Relaxed surfaces of BaCuSi (P213)

Miller indices refer to the conventional cell with roughly a = 6.6 Å. A slab's termination, or an adsorbate's site, needn't be the most stable one. Unless it was free, the lattice is the bulk crystal's, which may come from another functional.

A (201) slab (16 Ba, 16 Cu and 16 Si atoms), relaxed in r2SCAN+rVV10:
48
Lattice="6.5845 0 0 0 14.7233 0 0 0 26.9825" pbc="T T F"
Cu 2.726 3.372 8.545
Cu 4.286 14.637 8.534
Si 3.961 5.277 8.629
Ba 2.347 12.263 8.594
Ba 4.044 8.576 8.67
Si 2.456 1.143 8.952
Ba 5.888 2.513 9.041
Ba 0.777 6.235 9.269
Si 5.998 13.416 9.33
Si 0.615 9.575 9.562
Cu 5.612 11.256 9.996
Cu 0.928 0.105 10.38
Cu 4.257 5.818 10.864
Cu 2.313 9.294 11.143
Ba 2.485 3.334 11.629
Si 3.891 10.997 11.554
Ba 4.077 14.396 11.781
Si 2.636 7.103 11.92
Si 5.971 4.657 11.966
Ba 5.746 8.443 12.371
Ba 0.812 12.117 12.425
Si 0.625 0.821 12.56
Cu 5.611 2.501 12.819
Cu 0.946 6.023 13.152
Cu 4.238 11.645 13.83
Cu 2.318 0.443 14.163
Si 3.917 2.124 14.423
Ba 4.104 5.551 14.558
Ba 2.454 9.225 14.612
Si 2.679 13.011 15.017
Si 5.929 10.565 15.063
Ba 0.784 3.272 15.201
Si 0.599 6.671 15.428
Ba 5.777 14.334 15.353
Cu 5.606 8.374 15.839
Cu 0.965 11.85 16.119
Cu 4.22 2.839 16.603
Cu 2.319 6.412 16.986
Si 3.907 8.093 17.42
Si 2.706 4.252 17.653
Ba 4.07 11.433 17.713
Ba 2.596 0.431 17.942
Si 5.748 1.802 18.03
Ba 0.752 9.092 18.313
Cu 0.993 3.031 18.449
Ba 5.639 5.405 18.388
Si 0.669 12.391 18.354
Cu 6.018 14.296 18.437

A (110) slab (12 Ba, 12 Cu and 12 Si atoms), relaxed in r2SCAN+rVV10:
36
Lattice="6.5845 0 0 0 9.3118 0 0 0 29.7686" pbc="T T F"
Ba 0.741 0.178 8.01
Ba 2.594 5.625 8.913
Si 0.597 3.143 9.257
Cu 4.299 8.287 9.377
Si 6.06 6.903 9.826
Cu 5.602 4.621 10.045
Cu 2.384 2.313 10.46
Si 2.64 9.295 10.551
Ba 5.709 1.152 11.374
Si 3.896 3.806 11.432
Cu 0.965 7.862 11.375
Ba 0.804 4.652 12.529
Ba 4.11 6.961 12.586
Ba 2.457 1.16 13.684
Si 0.601 7.823 13.709
Cu 4.253 3.714 13.753
Si 5.955 2.316 14.571
Cu 5.596 9.298 14.645
Cu 2.304 6.998 15.124
Si 2.663 4.668 15.198
Cu 0.961 3.27 16.015
Ba 5.749 5.824 16.084
Si 3.893 8.473 16.06
Ba 0.817 0.023 17.182
Ba 4.096 2.332 17.239
Si 0.604 3.178 18.337
Ba 2.417 5.831 18.395
Cu 4.257 8.434 18.394
Si 5.932 7.001 19.218
Cu 5.676 4.671 19.309
Cu 2.31 2.363 19.724
Si 2.767 0.081 19.943
Cu 1.006 8.009 20.392
Si 3.889 3.841 20.511
Ba 5.886 1.359 20.855
Ba 4.034 6.806 21.758

A (210) slab (16 Ba, 16 Cu and 16 Si atoms), relaxed in r2SCAN+rVV10 with the first 19 atoms held:
48
Lattice="6.5845 0 0 0 14.7233 0 0 0 27.1824" pbc="T T F"
Cu 2.313 9.868 11.494
Cu 5.605 12.217 11.81
Ba 4.115 4.785 12.02
Ba 5.762 8.465 12.02
Cu 4.272 1.314 12.09
Si 5.983 14.454 12.459
Si 3.894 10.972 12.855
Si 0.602 5.224 13.393
Si 2.691 1.741 13.789
Cu 0.98 0.158 14.158
Ba 2.469 7.73 14.228
Ba 0.823 11.411 14.228
Cu 2.313 3.979 14.438
Cu 5.605 6.327 14.754
Ba 5.762 2.576 14.964
Cu 4.272 10.148 15.034
Ba 4.115 13.619 14.965
Si 5.983 8.565 15.403
Si 3.894 5.082 15.8
Si 2.571 13.458 7.837
Ba 2.574 4.633 8.167
Ba 0.895 8.488 8.308
Cu 1.142 11.904 8.543
Ba 5.829 14.522 8.635
Cu 2.601 0.812 8.679
Cu 5.396 3.594 9.075
Ba 4.112 10.74 9.059
Si 6.14 5.714 9.345
Cu 4.348 7.144 9.355
Si 3.84 2.203 9.972
Si 0.54 11.012 10.5
Si 2.698 7.655 10.823
Cu 1.016 6.052 11.192
Ba 0.791 2.587 11.262
Ba 2.47 13.62 11.346
Si 0.671 14.159 16.331
Cu 2.454 10.485 16.672
Si 0.901 8.869 17.142
Ba 0.868 5.547 17.275
Cu 2.383 13.012 17.257
Cu 5.817 0.547 17.735
Ba 2.566 1.795 17.743
Cu 4.475 4.362 17.803
Si 4.034 11.422 17.949
Ba 4.179 8.064 18.005
Si 5.913 2.762 18.324
Si 4.348 13.647 18.348
Ba 0.419 11.766 19.009

A (100) slab (8 Ba, 8 Cu and 8 Si atoms), relaxed in r2SCAN+rVV10:
24
Lattice="6.5845 0 0 0 6.5845 0 0 0 27.6358" pbc="T T F"
Ba 3.968 2.669 7.829
Si 0.726 3.9 8.284
Cu 5.559 5.296 8.285
Si 3.817 6.037 9.518
Ba 0.804 0.815 9.592
Cu 2.305 4.287 9.955
Cu 4.238 1.03 11.179
Ba 5.745 4.062 11.416
Si 2.661 2.683 11.619
Si 5.943 0.622 12.737
Ba 2.466 5.802 12.954
Cu 0.962 2.299 13.203
Cu 5.622 5.592 14.433
Ba 4.119 2.51 14.682
Si 0.642 3.914 14.899
Si 3.923 5.975 16.016
Ba 0.84 0.77 16.22
Cu 2.347 4.322 16.457
Cu 4.279 0.995 17.681
Ba 5.781 4.107 18.044
Si 2.767 2.745 18.117
Si 5.859 0.608 19.352
Cu 1.026 2.004 19.351
Ba 2.616 5.961 19.807
